Relaxed structures: Fm-3m Al(100) on I-43d Th3P4(100)

9 cells of Al(100) on 1 of Th3P4(100), with [01-1] along [001]; the film is strained by +2.5% and +2.5% in the plane and −2.4% along its normal. The learned potential PET-MAD placed the film on the substrate, for up to three pairs of terminations. DFT then relaxed up to 6 Å on each side of the interface, with the rest of the substrate held and the rest of the film rigid, and the same atoms of each slab alone.

The interface (Al54P44Th33), relaxed in r2SCAN+rVV10:
131
Lattice="8.6495 0 0 0 8.6495 0 0 0 48" pbc="T T F"
Th 4.012 1.067 6.768
P 3.296 7.074 6.934
P 1.468 1.735 7.129
Th 2.147 4.501 7.736
P 4.912 3.606 7.845
P 8.042 4.973 8.009
Th 7.559 2.199 8.633
Th 5.563 6.391 8.594
P 4.982 0.603 9.304
P 7.952 8.011 9.255
Th 2.078 8.625 9.643
P 1.489 2.854 10.143
P 2.863 5.871 10.127
Th 4.309 3.215 10.774
Th 8.644 5.421 10.799
P 7.156 2.82 11.409
P 5.806 5.821 11.415
Th 6.491 8.647 11.831
P 3.647 0.678 12.249
P 0.678 7.971 12.249
Th 1.081 2.162 12.927
Th 3.244 6.487 12.927
P 3.647 3.647 13.606
P 0.678 5.003 13.606
Th 6.487 4.325 14.009
P 7.165 1.484 14.412
P 5.809 7.165 14.412
Th 4.325 1.081 15.09
Th 0 7.568 15.09
P 1.484 1.484 15.768
P 2.841 7.165 15.768
Th 2.162 4.325 16.171
P 5.003 3.647 16.574
P 7.971 5.003 16.574
Th 7.568 2.162 17.252
Th 5.406 6.487 17.252
P 5.003 0.678 17.93
P 7.971 7.971 17.93
Th 2.162 0 18.333
P 1.484 2.841 18.736
P 2.841 5.809 18.736
Th 4.325 3.244 19.415
Th 0 5.406 19.415
P 7.165 2.841 20.093
P 5.809 5.809 20.093
Th 6.487 0 20.496
P 3.647 0.678 20.899
P 0.678 7.971 20.899
Th 1.081 2.162 21.577
Th 3.244 6.487 21.577
P 3.647 3.647 22.255
P 0.678 5.003 22.255
Th 6.487 4.325 22.658
P 7.165 1.484 23.061
P 5.809 7.165 23.061
Th 4.325 1.081 23.739
Th 0 7.568 23.739
P 1.484 1.484 24.418
P 2.841 7.165 24.418
Th 2.177 4.337 24.781
P 4.982 3.616 25.269
P 7.979 5.011 25.263
Th 7.552 2.16 25.885
Th 5.406 6.439 25.904
P 4.954 0.706 26.547
P 8.033 7.93 26.599
Th 2.23 8.529 26.945
P 1.545 2.846 27.192
P 2.834 5.785 27.34
Th 0.051 5.294 28.117
Th 4.252 3.4 28.223
P 7.057 2.787 28.686
P 5.815 5.827 28.785
Th 6.374 8.598 28.935
Th 0.876 1.878 29.644
P 3.638 0.811 29.657
P 0.644 7.629 29.764
Al 4.997 6.371 31.118
Al 7.928 3.813 31.403
Al 2.389 3.867 31.395
Al 2.181 6.544 31.406
Al 7.869 6.503 31.447
Al 5.093 3.563 31.505
Al 5.088 0.617 31.74
Al 2.406 0.593 31.835
Al 7.769 0.662 31.79
Al 0.783 2.267 33.248
Al 0.787 5.077 33.392
Al 6.491 5.058 33.4
Al 3.695 2.236 33.491
Al 6.501 2.242 33.499
Al 3.701 5.037 33.456
Al 0.736 7.832 33.474
Al 3.735 7.751 33.49
Al 6.499 7.798 33.522
Al 2.223 0.683 35.268
Al 7.98 0.725 35.301
Al 2.209 3.598 35.34
Al 7.99 3.61 35.328
Al 5.092 0.699 35.38
Al 5.105 3.621 35.403
Al 2.22 6.445 35.38
Al 5.106 6.423 35.432
Al 7.987 6.436 35.389
Al 0.777 2.144 37.382
Al 3.66 2.144 37.382
Al 6.543 2.144 37.382
Al 0.777 5.027 37.382
Al 3.66 5.027 37.382
Al 6.543 5.027 37.382
Al 0.777 7.91 37.382
Al 3.66 7.91 37.382
Al 6.543 7.91 37.382
Al 2.218 0.702 39.354
Al 5.101 0.702 39.354
Al 7.984 0.702 39.354
Al 2.218 3.585 39.354
Al 5.101 3.585 39.354
Al 7.984 3.585 39.354
Al 2.218 6.468 39.354
Al 5.101 6.468 39.354
Al 7.984 6.468 39.354
Al 0.775 2.141 41.344
Al 3.658 2.141 41.344
Al 6.541 2.141 41.344
Al 0.775 5.024 41.344
Al 3.658 5.024 41.344
Al 6.541 5.024 41.344
Al 0.775 7.907 41.344
Al 3.658 7.907 41.344
Al 6.541 7.907 41.344

The strained slab of Fm-3m Al(100) alone (Al54), relaxed in r2SCAN+rVV10:
54
Lattice="8.6495 0 0 0 8.6495 0 0 0 23.04" pbc="T T F"
Al 2.236 0.669 6.603
Al 5.12 0.669 6.603
Al 8.003 0.669 6.603
Al 2.236 3.552 6.603
Al 5.12 3.552 6.603
Al 8.003 3.552 6.603
Al 2.236 6.435 6.603
Al 5.12 6.435 6.603
Al 8.003 6.435 6.603
Al 0.795 2.11 8.546
Al 3.678 2.11 8.546
Al 6.561 2.11 8.546
Al 0.795 4.993 8.546
Al 3.678 4.993 8.546
Al 6.561 4.993 8.546
Al 0.795 7.877 8.546
Al 3.678 7.877 8.546
Al 6.561 7.877 8.546
Al 2.236 0.669 10.45
Al 5.12 0.669 10.45
Al 8.003 0.669 10.45
Al 2.236 3.552 10.45
Al 5.12 3.552 10.45
Al 8.003 3.552 10.45
Al 2.236 6.435 10.45
Al 5.12 6.435 10.45
Al 8.003 6.435 10.45
Al 0.795 2.111 12.509
Al 3.679 2.111 12.509
Al 6.562 2.111 12.509
Al 0.795 4.994 12.509
Al 3.679 4.994 12.509
Al 6.562 4.994 12.509
Al 0.795 7.877 12.509
Al 3.679 7.877 12.509
Al 6.562 7.877 12.509
Al 2.236 0.669 14.481
Al 5.12 0.669 14.481
Al 8.003 0.669 14.481
Al 2.236 3.552 14.481
Al 5.12 3.552 14.481
Al 8.003 3.552 14.481
Al 2.236 6.435 14.481
Al 5.12 6.435 14.481
Al 8.003 6.435 14.481
Al 0.793 2.108 16.471
Al 3.677 2.108 16.471
Al 6.56 2.108 16.471
Al 0.793 4.991 16.471
Al 3.677 4.991 16.471
Al 6.56 4.991 16.471
Al 0.793 7.875 16.471
Al 3.677 7.875 16.471
Al 6.56 7.875 16.471
